Cs3K2NaP3H3 (R3)

This crystal was derived from CsNaPH (P3m1; itself a constructed crystal) by replacing 66.7% of the Na by K in an ordered pattern.

The geometry is from HSE06 (our DFT code, 420 eV cutoff) under symmetry constraints. Values from r2SCAN (our DFT code) and the machine-learned potential PET-MAD-S 1.6+D3(BJ) follow a separate relaxation.

Computing times, on virtual CPUs of a shared AMD EPYC server
Method | k-points | One run
HSE06 (our DFT code) | 4×4×4 | 89 s on 2 CPUs
HSE06 (VASP) | 2×2×2 | not given
r2SCAN (our DFT code) | 4×4×4 | 39 s on 1 CPU
mTASK (VASP) | 4×4×4 | not given
r2SCANh (VASP) | 2×2×2 | not given
PET-MAD-S 1.6+D3(BJ) | n/a | under 1 s on 1 CPU
One run is the wall time to compute the 12-atom cell from scratch, at fixed geometry with those k-points, plus any analysis of its bands, orbitals and charges, which differs between methods. Semilocal runs correct the energies, forces and stresses of HSE06 (VASP) for a coarse k-mesh, and a single run's time leaves them out.

The formation energy's elemental references include orthorhombic P.

Property | Method and value
Band gap (eV) | HSE06 gives 1.72, r2SCAN gives 1.35
Formation energy (eV/atom) | HSE06 gives −0.340, r2SCAN gives −0.416, PET-MAD-S 1.6+D3(BJ) gives −0.421
Volume per atom (Å³) | HSE06 gives 30.91, r2SCAN gives 30.30, PET-MAD-S 1.6+D3(BJ) gives 28.43
Bulk modulus (GPa) | PET-MAD-S 1.6+D3(BJ) gives 14

In HSE06 the gap is indirect; the valence edge is mainly P p; the conduction edge is mainly P s and Cs s. mTASK in the program VASP disagrees on the band gap, giving 3.70 eV. Local-orbital LDA in the program CP2K disagrees on the band gap, giving 0.80 eV.

At 0 K, PBEsol in our DFT code finds no imaginary vibration at the zone centre.

The crystal is trigonal (R3). Its primitive cell in POSCAR format:
Cs3K2NaP3H3
1.0
5.3985 0 4.8992
-2.6993 4.6752 4.8992
-2.6993 -4.6752 4.8992
H Na K P Cs
3 1 2 3 3
Direct
0.5888 0.2564 0.9095
0.923 0.5762 0.2555
0.2428 0.9221 0.5897
0.1616 0.4949 0.8282
0.5236 0.8569 0.1902
0.8463 0.1797 0.513
0.4681 0.1731 0.8208
0.8398 0.4874 0.1347
0.1541 0.8014 0.5064
0.0286 0.9893 0.0087
0.3421 0.362 0.3226
0.656 0.6754 0.6953